Relaxed structures from a DFT study of Zr on Al's site in AlN (P63mc)

They can include metastable forms and reference structures, such as a clean host or a free molecule. Learned potentials proposed many of the starting structures, and made any amorphous part.

A periodic cell (Al149N150Zr, charge +1), relaxed in DD-r2SCAN (23.6% exact exchange):
300
Lattice="15.468 0 0 -7.734 13.3956 0 0 0 14.8518" pbc="T T T"
Al 0.008 1.791 0
Al 3.093 1.789 -0.001
Al 6.178 1.791 0
Al 9.243 1.853 0.004
Al 12.41 1.853 0.004
Al -1.537 4.48 0.002
Al 1.549 4.464 -0.001
Al 4.637 4.464 -0.001
Al 7.723 4.48 0.002
Al -3.096 7.145 -0.001
Al -0.009 7.128 0.002
Al 3.093 7.135 0
Al 6.194 7.128 0.002
Al 9.281 7.145 -0.001
Al -4.641 9.822 -0.001
Al 1.507 9.758 0.004
Al 4.679 9.758 0.004
Al -6.17 12.504 0.002
Al -3.112 12.504 0.002
Al -0.077 12.501 0.004
Al 6.262 12.501 0.004
N -0.003 1.785 1.89
N 3.093 1.787 1.89
N 6.188 1.785 1.89
N 9.281 1.788 1.89
N 12.373 1.788 1.89
N -1.546 4.466 1.892
N 1.547 4.465 1.89
N 4.639 4.465 1.89
N 7.731 4.466 1.892
N 10.827 4.465 1.891
N -3.094 7.144 1.89
N -0.001 7.143 1.892
N 3.093 7.147 1.89
N 6.186 7.143 1.892
N 9.279 7.144 1.89
N -4.641 9.824 1.89
N -1.547 9.824 1.891
N 1.544 9.824 1.89
N 4.642 9.824 1.89
N 7.733 9.824 1.891
N -6.186 12.504 1.892
N -3.096 12.504 1.892
N -0.002 12.501 1.89
N 6.187 12.501 1.89
N 3.093 12.503 1.97
Al 1.548 0.894 2.477
Al 4.638 0.894 2.477
Al 7.729 0.895 2.484
Al 10.827 0.93 2.52
Al 13.924 0.895 2.484
Al 0.001 3.573 2.477
Al 3.093 3.572 2.476
Al 6.184 3.573 2.477
Al 9.278 3.582 2.483
Al 12.376 3.582 2.483
Al 1.546 6.249 2.477
Al 4.64 6.249 2.477
Al -1.549 6.252 2.479
Al 7.734 6.252 2.479
Al 10.827 6.254 2.476
Al -3.097 8.929 2.476
Al -0.008 8.924 2.483
Al 3.093 8.926 2.484
Al 6.194 8.924 2.483
Al 9.282 8.929 2.476
Al -4.641 11.608 2.479
Al -1.557 11.607 2.483
Al 1.514 11.591 2.52
Al 4.671 11.591 2.52
Al 7.743 11.607 2.483
N 1.546 0.893 4.366
N 4.64 0.893 4.366
N 7.736 0.892 4.372
N 10.827 0.899 4.39
N 13.918 0.892 4.372
N -0.001 3.572 4.366
N 3.093 3.572 4.365
N 6.186 3.572 4.366
N 9.28 3.571 4.37
N 12.374 3.571 4.37
N -1.548 6.252 4.367
N 1.546 6.252 4.366
N 4.639 6.252 4.366
N 7.733 6.252 4.367
N 10.827 6.251 4.365
N -3.094 8.931 4.365
N 0 8.931 4.37
N 3.093 8.934 4.372
N 6.185 8.931 4.37
N 9.28 8.931 4.365
N -4.641 11.609 4.367
N -1.547 11.61 4.37
N 1.541 11.607 4.39
N 4.645 11.607 4.39
N 7.732 11.61 4.37
Al 0.002 1.788 4.952
Al 3.093 1.787 4.951
Al 6.184 1.788 4.952
Al 9.276 1.791 4.969
Al 12.378 1.791 4.969
Al -1.545 4.467 4.952
Al 1.547 4.465 4.951
Al 4.639 4.465 4.951
Al 7.731 4.467 4.952
Al 10.827 4.468 4.954
Al -3.095 7.145 4.951
Al -0.001 7.142 4.952
Al 3.093 7.141 4.952
Al 6.186 7.142 4.952
Al 9.281 7.145 4.951
Al -4.641 9.823 4.951
Al -1.55 9.822 4.954
Al 1.544 9.817 4.969
Al 4.642 9.817 4.969
Al 7.736 9.822 4.954
Al -6.186 12.504 4.952
Al -3.097 12.504 4.952
Al -0.007 12.504 4.969
Al 3.093 12.503 4.967
Al 6.193 12.504 4.969
N 0 1.787 6.841
N 3.093 1.787 6.84
N 6.186 1.787 6.841
N -1.547 4.465 6.841
N 1.546 4.465 6.84
N 4.639 4.465 6.84
N 7.732 4.465 6.841
N 10.827 4.466 6.842
N -3.095 7.145 6.84
N 0 7.144 6.841
N 3.093 7.143 6.841
N 6.186 7.144 6.841
N 9.28 7.145 6.84
N -4.641 9.823 6.84
N -1.549 9.823 6.842
N 7.734 9.823 6.842
N -6.188 12.504 6.841
N -3.095 12.504 6.841
N 9.281 1.786 6.857
N 12.373 1.786 6.857
N 1.546 9.824 6.857
N 4.64 9.824 6.857
N 0 12.502 6.857
N 3.093 12.503 6.859
N 6.186 12.502 6.857
Al 1.548 0.894 7.425
Al 4.638 0.894 7.425
Al 7.728 0.896 7.429
Al 10.827 0.893 7.442
Al 13.926 0.896 7.429
Al 0.001 3.573 7.425
Al 3.093 3.572 7.425
Al 6.185 3.573 7.425
Al 9.279 3.578 7.427
Al 12.374 3.578 7.427
Al 1.546 6.25 7.425
Al 4.64 6.25 7.425
Al -1.548 6.252 7.424
Al 7.734 6.252 7.424
Al 10.827 6.253 7.425
Al -3.096 8.929 7.425
Al -0.006 8.927 7.427
Al 3.093 8.924 7.429
Al 6.191 8.927 7.427
Al 9.282 8.929 7.425
Al -4.641 11.609 7.424
Al -1.553 11.607 7.427
Al 1.547 11.61 7.442
Al 4.639 11.61 7.442
Al 7.739 11.607 7.427
N 1.547 0.894 9.316
N 4.639 0.894 9.316
N 7.728 0.896 9.317
N 10.827 0.89 9.345
N 13.926 0.896 9.317
N 0 3.573 9.316
N 3.093 3.572 9.316
N 6.185 3.573 9.316
N 9.28 3.578 9.315
N 12.374 3.578 9.315
N -1.549 6.252 9.313
N 1.546 6.25 9.316
N 4.64 6.25 9.316
N 7.734 6.252 9.313
N 10.827 6.253 9.315
N -3.096 8.93 9.315
N -0.006 8.927 9.315
N 3.093 8.924 9.317
N 6.191 8.927 9.315
N 9.281 8.93 9.315
N -4.641 11.608 9.313
N -1.553 11.607 9.315
N 1.549 11.611 9.345
N 4.637 11.611 9.345
N 7.738 11.607 9.315
Al 0.005 1.79 9.9
Al 3.093 1.787 9.899
Al 6.18 1.79 9.9
Al 9.268 1.797 9.89
Al 12.386 1.797 9.89
Al -1.544 4.469 9.897
Al 1.547 4.465 9.899
Al 4.639 4.465 9.899
Al 7.73 4.469 9.897
Al 10.827 4.47 9.898
Al -3.095 7.145 9.898
Al -0.002 7.14 9.897
Al 3.093 7.137 9.9
Al 6.188 7.14 9.897
Al 9.28 7.145 9.898
Al -4.641 9.823 9.898
Al -1.552 9.821 9.898
Al 1.543 9.808 9.89
Al 4.643 9.808 9.89
Al 7.737 9.821 9.898
Al -6.183 12.504 9.897
Al -3.099 12.504 9.897
Al -0.016 12.508 9.89
Al 3.093 12.503 9.927
Al 6.201 12.508 9.89
N 0.003 1.789 11.793
N 3.093 1.788 11.791
N 6.182 1.789 11.793
N 9.264 1.801 11.779
N 12.39 1.801 11.779
N -1.542 4.469 11.787
N 1.547 4.465 11.791
N 4.638 4.465 11.791
N 7.728 4.469 11.787
N 10.827 4.467 11.791
N -3.094 7.144 11.79
N -0.001 7.138 11.787
N 3.093 7.14 11.793
N 6.187 7.138 11.787
N 9.28 7.144 11.79
N -4.641 9.824 11.79
N -1.549 9.822 11.791
N 1.541 9.802 11.779
N 4.644 9.802 11.779
N 7.735 9.822 11.791
N -6.182 12.505 11.787
N -3.1 12.505 11.787
N -0.022 12.509 11.779
N 6.208 12.509 11.779
N 3.093 12.503 11.884
Al 10.827 0.958 12.316
Al 1.49 11.577 12.316
Al 4.696 11.577 12.316
Al 1.55 0.894 12.374
Al 4.636 0.894 12.374
Al 7.725 0.898 12.367
Al 13.929 0.898 12.367
Al 0.002 3.575 12.374
Al 3.093 3.572 12.374
Al 6.184 3.575 12.374
Al 9.273 3.59 12.369
Al 12.381 3.59 12.369
Al 1.545 6.248 12.374
Al 4.641 6.248 12.374
Al -1.548 6.252 12.372
Al 7.734 6.252 12.372
Al 10.827 6.256 12.374
Al -3.098 8.928 12.374
Al -0.013 8.916 12.369
Al 3.093 8.921 12.367
Al 6.198 8.916 12.369
Al 9.284 8.928 12.374
Al -4.641 11.609 12.372
Al -1.566 11.607 12.369
Al 7.752 11.607 12.369
N 10.827 1.057 14.215
N 1.404 11.528 14.215
N 4.782 11.528 14.215
N 1.547 0.893 14.267
N 4.639 0.893 14.267
N 7.739 0.89 14.268
N 13.915 0.89 14.268
N 0 3.573 14.267
N 3.093 3.572 14.266
N 6.186 3.573 14.267
N 9.268 3.607 14.262
N 12.386 3.607 14.262
N -1.55 6.253 14.264
N 1.545 6.251 14.267
N 4.64 6.251 14.267
N 7.736 6.253 14.264
N 10.827 6.258 14.265
N -3.1 8.927 14.265
N -0.025 8.903 14.262
N 3.093 8.937 14.268
N 6.211 8.903 14.262
N 9.286 8.927 14.265
N -4.641 11.607 14.264
N -1.584 11.603 14.262
N 7.769 11.603 14.262
Zr 3.093 12.503 14.763
Al 10.827 4.481 14.85
Al -1.562 9.815 14.85
Al 7.747 9.815 14.85

A periodic cell (Al149N150Zr, net moment 1 μB), relaxed in DD-r2SCAN (23.6% exact exchange):
300
Lattice="15.468 0 0 -7.734 13.3956 0 0 0 14.8518" pbc="T T T"
Al 0.008 1.787 0
Al 3.097 1.788 0.001
Al 6.191 1.784 0.001
Al 9.264 1.854 0.01
Al 12.42 1.864 0.012
Al -1.531 4.484 0.006
Al 1.552 4.462 0.001
Al 4.641 4.461 0.001
Al 7.724 4.482 0.005
Al -3.095 7.145 -0.001
Al -0.009 7.121 0.006
Al 3.097 7.137 0
Al 6.193 7.13 0.004
Al 9.279 7.146 -0.001
Al 1.501 9.744 0.012
Al -4.643 9.823 -0.001
Al 4.68 9.783 0.006
Al -6.172 12.505 0.004
Al -3.113 12.503 0.005
Al -0.069 12.483 0.01
Al 6.243 12.489 0.007
N 0 1.786 1.892
N 3.095 1.786 1.892
N 6.189 1.785 1.892
N 9.276 1.801 1.897
N 12.377 1.796 1.899
N -1.543 4.468 1.897
N 1.549 4.464 1.892
N 4.64 4.464 1.892
N 7.73 4.47 1.896
N 10.828 4.468 1.892
N -3.094 7.144 1.892
N -0.001 7.139 1.897
N 3.093 7.144 1.892
N 6.186 7.142 1.896
N 9.279 7.145 1.892
N -4.643 9.824 1.892
N -1.55 9.821 1.892
N 1.539 9.816 1.899
N 4.64 9.82 1.895
N 7.732 9.824 1.891
N -6.186 12.504 1.896
N -3.1 12.503 1.896
N -0.016 12.499 1.897
N 6.19 12.504 1.895
N 3.077 12.511 1.99
Al 1.547 0.894 2.477
Al 4.64 0.893 2.477
Al 7.736 0.892 2.479
Al 10.82 0.903 2.498
Al 13.92 0.893 2.481
Al 0.002 3.572 2.478
Al 3.094 3.571 2.477
Al 6.187 3.572 2.477
Al 9.279 3.583 2.484
Al 12.375 3.58 2.484
Al 1.547 6.249 2.478
Al 4.64 6.25 2.477
Al -1.549 6.252 2.482
Al 7.733 6.254 2.48
Al 10.826 6.254 2.475
Al -3.097 8.929 2.475
Al -0.007 8.925 2.485
Al 3.092 8.931 2.481
Al 6.187 8.93 2.48
Al 9.279 8.931 2.474
Al -4.644 11.609 2.48
Al -1.557 11.605 2.484
Al 1.534 11.61 2.498
Al 4.633 11.613 2.478
Al 7.734 11.609 2.48
N 1.547 0.894 4.367
N 4.64 0.893 4.367
N 7.735 0.892 4.373
N 10.827 0.907 4.387
N 13.92 0.894 4.373
N 0.001 3.573 4.368
N 3.094 3.572 4.367
N 6.186 3.572 4.367
N 9.279 3.576 4.373
N 12.375 3.576 4.373
N -1.549 6.252 4.37
N 1.546 6.25 4.368
N 4.639 6.25 4.367
N 7.733 6.253 4.369
N 10.826 6.253 4.366
N -3.096 8.93 4.366
N -0.004 8.928 4.374
N 3.092 8.931 4.373
N 6.187 8.929 4.37
N 9.279 8.931 4.365
N -4.642 11.609 4.369
N -1.552 11.608 4.373
N 1.534 11.602 4.388
N 4.647 11.606 4.378
N 7.734 11.61 4.37
Al 3.092 12.503 4.94
Al 0.001 1.787 4.95
Al 3.093 1.787 4.951
Al 6.186 1.786 4.95
Al 9.28 1.79 4.961
Al 12.375 1.79 4.961
Al -1.545 4.467 4.952
Al 1.548 4.464 4.951
Al 4.64 4.465 4.951
Al 7.731 4.467 4.952
Al 10.827 4.469 4.953
Al -3.096 7.145 4.952
Al -0.001 7.142 4.952
Al 3.093 7.143 4.95
Al 6.186 7.144 4.951
Al 9.28 7.146 4.951
Al -4.643 9.823 4.951
Al -1.551 9.822 4.953
Al 1.543 9.821 4.961
Al 4.641 9.825 4.956
Al 7.733 9.823 4.951
Al -6.188 12.504 4.951
Al -3.097 12.503 4.952
Al -0.005 12.501 4.962
Al 6.186 12.501 4.956
N 0.002 1.788 6.839
N 3.094 1.787 6.841
N 6.185 1.787 6.84
N -1.545 4.466 6.841
N 1.548 4.464 6.841
N 4.64 4.464 6.841
N 7.731 4.466 6.842
N 10.827 4.469 6.841
N -3.095 7.145 6.842
N 0 7.142 6.841
N 3.093 7.141 6.84
N 6.186 7.143 6.841
N 9.28 7.145 6.841
N -4.642 9.823 6.841
N -1.551 9.822 6.842
N 4.64 9.825 6.849
N 7.734 9.823 6.84
N -6.188 12.504 6.841
N -3.096 12.504 6.842
N 3.092 12.503 6.844
N 6.186 12.502 6.849
N 9.28 1.787 6.853
N 12.373 1.788 6.853
N 1.545 9.823 6.853
N -0.002 12.502 6.853
Al 1.547 0.894 7.425
Al 4.639 0.894 7.426
Al 7.729 0.895 7.424
Al 10.827 0.888 7.434
Al 13.925 0.895 7.422
Al 0.001 3.572 7.425
Al 3.094 3.572 7.426
Al 6.186 3.572 7.426
Al 9.28 3.577 7.424
Al 12.374 3.577 7.423
Al 1.547 6.25 7.425
Al -1.548 6.252 7.424
Al 4.64 6.25 7.425
Al 7.733 6.252 7.424
Al 10.826 6.253 7.427
Al -3.096 8.93 7.427
Al -0.005 8.928 7.423
Al 3.093 8.926 7.422
Al 6.189 8.929 7.423
Al 9.28 8.931 7.426
Al -4.642 11.609 7.424
Al -1.552 11.607 7.424
Al 1.55 11.612 7.434
Al 4.635 11.612 7.432
Al 7.735 11.608 7.423
N 1.548 0.894 9.315
N 4.64 0.893 9.316
N 7.728 0.896 9.31
N 10.828 0.887 9.339
N 13.928 0.897 9.308
N 0.001 3.573 9.315
N 3.094 3.572 9.317
N 6.186 3.572 9.316
N 9.28 3.579 9.312
N 12.374 3.58 9.31
N 1.547 6.249 9.315
N 4.64 6.249 9.315
N -1.549 6.252 9.313
N 7.734 6.253 9.313
N 10.826 6.254 9.317
N -3.096 8.93 9.317
N -0.007 8.926 9.31
N 3.093 8.922 9.308
N 6.191 8.928 9.31
N 9.28 8.93 9.316
N -4.642 11.608 9.313
N -1.553 11.606 9.312
N 1.552 11.612 9.339
N 4.634 11.613 9.336
N 7.738 11.607 9.31
Al 0.004 1.788 9.9
Al 3.094 1.786 9.901
Al 6.184 1.787 9.903
Al 9.27 1.795 9.886
Al 12.387 1.796 9.885
Al -1.545 4.468 9.897
Al 1.548 4.464 9.901
Al 4.64 4.464 9.901
Al 7.732 4.468 9.898
Al 10.828 4.468 9.899
Al -3.094 7.144 9.9
Al -0.001 7.141 9.897
Al 3.093 7.14 9.901
Al 6.187 7.142 9.897
Al 9.279 7.145 9.9
Al -4.642 9.824 9.9
Al -1.55 9.821 9.899
Al 1.544 9.808 9.885
Al 4.64 9.811 9.887
Al 7.734 9.823 9.899
Al -6.186 12.503 9.897
Al -3.098 12.502 9.898
Al -0.014 12.507 9.886
Al 3.094 12.502 9.942
Al 6.198 12.508 9.887
N 0.006 1.789 11.792
N 3.096 1.786 11.792
N 6.187 1.786 11.795
N 9.26 1.807 11.768
N 12.397 1.807 11.765
N -1.539 4.47 11.785
N 1.55 4.463 11.791
N 4.641 4.463 11.792
N 7.728 4.471 11.786
N 10.828 4.468 11.792
N -3.094 7.144 11.791
N -0.001 7.135 11.785
N 3.094 7.138 11.792
N 6.187 7.138 11.786
N 9.279 7.145 11.791
N -4.642 9.824 11.791
N -1.549 9.821 11.792
N 1.539 9.793 11.765
N 4.642 9.797 11.768
N 7.733 9.824 11.791
N -6.182 12.506 11.786
N -3.102 12.504 11.786
N -0.028 12.509 11.768
N 6.211 12.514 11.768
N 3.093 12.502 11.9
Al 10.827 0.976 12.33
Al 1.474 11.568 12.329
Al 4.706 11.571 12.347
Al 1.55 0.893 12.375
Al 4.64 0.892 12.376
Al 7.737 0.891 12.373
Al 13.925 0.896 12.37
Al 0.003 3.574 12.375
Al 3.095 3.571 12.375
Al 6.188 3.572 12.376
Al 9.273 3.588 12.375
Al 12.384 3.588 12.374
Al 1.546 6.248 12.375
Al 4.642 6.248 12.375
Al -1.547 6.251 12.375
Al 7.733 6.253 12.375
Al 10.827 6.255 12.377
Al -3.098 8.929 12.377
Al -0.009 8.914 12.374
Al 3.092 8.925 12.371
Al 6.192 8.918 12.375
Al 9.28 8.931 12.377
Al -4.643 11.61 12.375
Al -1.565 11.607 12.375
Al 7.747 11.611 12.375
N 10.856 1.156 14.198
N 1.332 11.454 14.198
N 4.838 11.496 14.201
N 1.553 0.895 14.268
N 4.643 0.893 14.269
N 7.752 0.882 14.271
N 13.923 0.893 14.268
N 0.005 3.574 14.269
N 3.096 3.57 14.267
N 6.189 3.57 14.269
N 9.263 3.618 14.264
N 12.4 3.626 14.264
N 1.548 6.246 14.269
N 4.642 6.245 14.268
N -1.549 6.252 14.265
N 7.734 6.253 14.266
N 10.826 6.26 14.267
N -3.103 8.927 14.267
N -0.034 8.881 14.264
N 3.094 8.93 14.268
N 6.211 8.892 14.263
N 9.283 8.929 14.267
N -4.642 11.608 14.266
N -1.597 11.602 14.264
N 7.779 11.608 14.263
Zr 3.025 12.539 14.626
Al 10.83 4.479 14.85
Al -1.558 9.814 14.85
Al 7.738 9.821 14.848

A periodic cell (Al149N150Zr, charge -1, net moment 2 μB), relaxed in DD-r2SCAN (23.6% exact exchange):
300
Lattice="15.468 0 0 -7.734 13.3956 0 0 0 14.8518" pbc="T T T"
Al -0.001 1.786 0
Al 3.093 1.786 0.001
Al 6.185 1.786 0.001
Al 9.279 1.786 0
Al 12.373 1.786 0.002
Al 1.546 4.466 0.001
Al 4.639 4.465 0.003
Al 7.732 4.466 0.001
Al 3.092 7.144 0.001
Al 6.186 7.144 0.001
Al 4.639 9.824 0
Al 3.092 12.503 0.002
Al 6.186 12.503 0.002
N -0.002 1.786 1.888
N 3.093 1.787 1.89
N 6.185 1.787 1.89
N 9.28 1.786 1.888
N 12.373 1.785 1.892
N -1.548 4.459 1.881
N 1.547 4.466 1.89
N 4.639 4.465 1.892
N 7.731 4.466 1.89
N 10.826 4.459 1.881
N -3.095 7.149 1.891
N 0.004 7.141 1.875
N 3.093 7.143 1.89
N 6.185 7.143 1.89
N 9.274 7.141 1.875
N -4.637 9.821 1.891
N -1.553 9.821 1.891
N 1.551 9.827 1.881
N 4.639 9.825 1.888
N 7.727 9.827 1.881
N -6.194 12.506 1.881
N -3.095 12.509 1.875
N 0.004 12.506 1.881
N 3.093 12.503 1.892
N 6.185 12.503 1.892
Al 1.545 0.893 2.473
Al 4.639 0.891 2.478
Al 7.733 0.893 2.473
Al 10.826 0.893 2.477
Al 13.92 0.893 2.477
Al -0.002 3.572 2.473
Al 3.092 3.572 2.477
Al 6.186 3.572 2.477
Al 9.28 3.572 2.473
Al 12.373 3.574 2.476
Al -1.542 6.249 2.46
Al 10.82 6.249 2.46
Al 1.544 6.253 2.478
Al 4.639 6.252 2.477
Al 7.734 6.253 2.478
Al -3.095 8.931 2.513
Al 0.004 8.927 2.46
Al 3.092 8.931 2.473
Al 6.186 8.931 2.473
Al 9.274 8.927 2.46
Al -4.641 11.616 2.46
Al -1.549 11.616 2.46
Al 1.544 11.609 2.476
Al 4.639 11.609 2.477
Al 7.734 11.609 2.476
N -1.527 6.232 4.334
N 10.805 6.232 4.334
N 0.026 8.922 4.334
N 9.252 8.922 4.334
N -4.648 11.637 4.334
N -1.542 11.637 4.334
N 1.544 0.9 4.36
N 4.639 0.893 4.369
N 7.734 0.9 4.36
N 10.826 0.893 4.367
N 13.92 0.893 4.367
N 0.004 3.568 4.36
N 3.093 3.573 4.367
N 6.185 3.573 4.367
N 9.274 3.568 4.36
N 12.373 3.571 4.367
N 1.545 6.252 4.369
N 4.639 6.25 4.367
N 7.733 6.252 4.369
N -3.095 8.93 4.422
N 3.099 8.928 4.36
N 6.179 8.928 4.36
N 1.547 11.61 4.367
N 4.639 11.609 4.367
N 7.731 11.61 4.367
Al -3.095 7.077 4.938
Al -4.7 9.857 4.939
Al -1.49 9.857 4.939
Al 0 1.787 4.951
Al 3.092 1.785 4.951
Al 6.186 1.785 4.951
Al 9.278 1.787 4.951
Al 12.373 1.786 4.954
Al -1.542 4.46 4.953
Al 1.544 4.466 4.951
Al 4.639 4.465 4.951
Al 7.734 4.466 4.951
Al 10.82 4.46 4.953
Al 3.091 7.145 4.951
Al 6.187 7.145 4.951
Al -0.014 7.152 4.951
Al 9.292 7.152 4.951
Al 1.554 9.821 4.953
Al 4.639 9.822 4.951
Al 7.724 9.821 4.953
Al -6.19 12.511 4.953
Al -3.095 12.489 4.951
Al 0 12.511 4.953
Al 3.092 12.503 4.954
Al 6.186 12.503 4.954
N -0.002 1.786 6.841
N 3.093 1.792 6.844
N 6.185 1.792 6.844
N 9.28 1.786 6.841
N 12.373 1.778 6.843
N -1.516 4.405 6.841
N 10.794 4.405 6.841
N 1.551 4.463 6.844
N 4.639 4.465 6.842
N 7.727 4.463 6.844
N -3.095 6.811 6.775
N -0.003 7.145 6.849
N 3.097 7.141 6.844
N 6.181 7.141 6.844
N 9.281 7.145 6.849
N 1.613 9.826 6.841
N 4.639 9.825 6.841
N 7.665 9.826 6.841
N -4.931 9.991 6.775
N -1.259 9.991 6.775
N -3.095 12.501 6.849
N 3.099 12.507 6.843
N 6.179 12.507 6.843
N -6.225 12.56 6.841
N 0.035 12.56 6.841
Zr -3.095 8.931 7.067
Al 1.537 0.915 7.433
Al 4.639 0.894 7.427
Al 7.741 0.915 7.433
Al 10.826 0.894 7.425
Al 13.92 0.894 7.425
Al 0.013 3.554 7.433
Al 3.096 3.574 7.428
Al 6.182 3.574 7.428
Al 9.265 3.554 7.433
Al 12.373 3.567 7.421
Al -1.526 6.18 7.438
Al 4.639 6.247 7.428
Al 10.804 6.18 7.438
Al 1.546 6.251 7.427
Al 7.732 6.251 7.427
Al 0.072 8.947 7.439
Al 3.115 8.927 7.433
Al 6.163 8.927 7.433
Al 9.206 8.947 7.439
Al 1.55 11.613 7.421
Al 4.639 11.609 7.425
Al 7.728 11.613 7.421
Al -4.693 11.665 7.439
Al -1.497 11.665 7.439
N 1.544 0.901 9.326
N 4.639 0.897 9.32
N 7.734 0.901 9.326
N 10.825 0.894 9.319
N 13.921 0.894 9.319
N 0.004 3.568 9.326
N 3.094 3.573 9.32
N 6.184 3.573 9.32
N 9.274 3.568 9.326
N 12.373 3.569 9.318
N -1.538 6.236 9.328
N 1.549 6.249 9.32
N 4.639 6.249 9.32
N 7.729 6.249 9.32
N 10.816 6.236 9.328
N 0.017 8.929 9.328
N 3.099 8.928 9.326
N 6.179 8.928 9.326
N 9.261 8.929 9.328
N -4.65 11.626 9.328
N -1.54 11.626 9.328
N 1.548 11.611 9.318
N 4.639 11.609 9.319
N 7.73 11.611 9.318
N -3.095 8.931 9.405
Al -0.002 1.786 9.908
Al 3.093 1.787 9.904
Al 6.185 1.787 9.904
Al 9.28 1.786 9.908
Al 12.373 1.786 9.9
Al -1.547 4.46 9.907
Al 1.547 4.466 9.904
Al 4.639 4.465 9.904
Al 7.731 4.466 9.904
Al 10.825 4.46 9.907
Al -0.003 7.145 9.902
Al 3.093 7.143 9.904
Al 6.185 7.143 9.904
Al 9.281 7.145 9.902
Al -3.095 7.154 9.887
Al -4.633 9.819 9.887
Al -1.556 9.819 9.887
Al 1.551 9.826 9.907
Al 4.639 9.825 9.908
Al 7.727 9.826 9.907
Al -6.193 12.507 9.907
Al -3.095 12.501 9.902
Al 0.003 12.507 9.907
Al 3.093 12.503 9.9
Al 6.185 12.503 9.9
N -0.003 1.786 11.798
N 3.092 1.788 11.795
N 6.186 1.788 11.795
N 9.281 1.786 11.798
N 12.373 1.784 11.792
N -1.547 4.458 11.798
N 1.547 4.464 11.795
N 4.639 4.465 11.795
N 7.731 4.464 11.795
N 10.825 4.458 11.798
N -3.095 7.129 11.796
N 0.001 7.143 11.797
N 3.094 7.143 11.795
N 6.184 7.143 11.795
N 9.277 7.143 11.797
N -4.655 9.832 11.796
N -1.535 9.832 11.796
N 1.552 9.826 11.798
N 4.639 9.825 11.798
N 7.726 9.826 11.798
N -6.194 12.508 11.798
N -3.095 12.505 11.797
N 0.004 12.508 11.798
N 3.094 12.504 11.792
N 6.184 12.504 11.792
Al -3.095 8.931 12.339
Al 1.545 0.895 12.378
Al 4.639 0.893 12.376
Al 7.733 0.895 12.378
Al 10.827 0.893 12.378
Al 13.919 0.893 12.378
Al 0 3.572 12.378
Al 3.093 3.573 12.379
Al 6.185 3.573 12.379
Al 9.278 3.572 12.378
Al 12.373 3.57 12.377
Al -1.551 6.25 12.374
Al 1.545 6.251 12.376
Al 4.639 6.251 12.379
Al 7.733 6.252 12.376
Al 10.829 6.25 12.374
Al -0.001 8.934 12.374
Al 3.094 8.93 12.378
Al 6.185 8.93 12.378
Al 9.279 8.934 12.374
Al -4.644 11.608 12.374
Al -1.546 11.608 12.374
Al 1.548 11.611 12.377
Al 4.639 11.611 12.378
Al 7.73 11.611 12.377
N -3.095 8.931 14.249
N 1.546 0.896 14.267
N 4.639 0.897 14.264
N 7.732 0.896 14.267
N 10.827 0.893 14.268
N 13.919 0.893 14.268
N 0.001 3.572 14.267
N 3.093 3.573 14.269
N 6.185 3.573 14.269
N 9.277 3.572 14.267
N 12.373 3.569 14.265
N -1.548 6.249 14.267
N 1.549 6.249 14.264
N 7.729 6.249 14.264
N 10.826 6.249 14.267
N 4.639 6.25 14.269
N 0.001 8.931 14.267
N 3.094 8.929 14.267
N 6.184 8.929 14.267
N 9.277 8.931 14.267
N -4.643 11.611 14.267
N -1.547 11.611 14.267
N 1.549 11.612 14.265
N 4.639 11.611 14.268
N 7.729 11.612 14.265
Al -1.549 4.464 14.847
Al 10.827 4.464 14.847
Al 0 7.144 14.843
Al 9.278 7.144 14.843
Al -3.095 7.152 14.846
Al -4.636 9.82 14.846
Al -1.554 9.82 14.846
Al 1.546 9.825 14.847
Al 7.732 9.825 14.847
Al -6.19 12.503 14.847
Al -3.095 12.505 14.843
Al 0 12.503 14.847
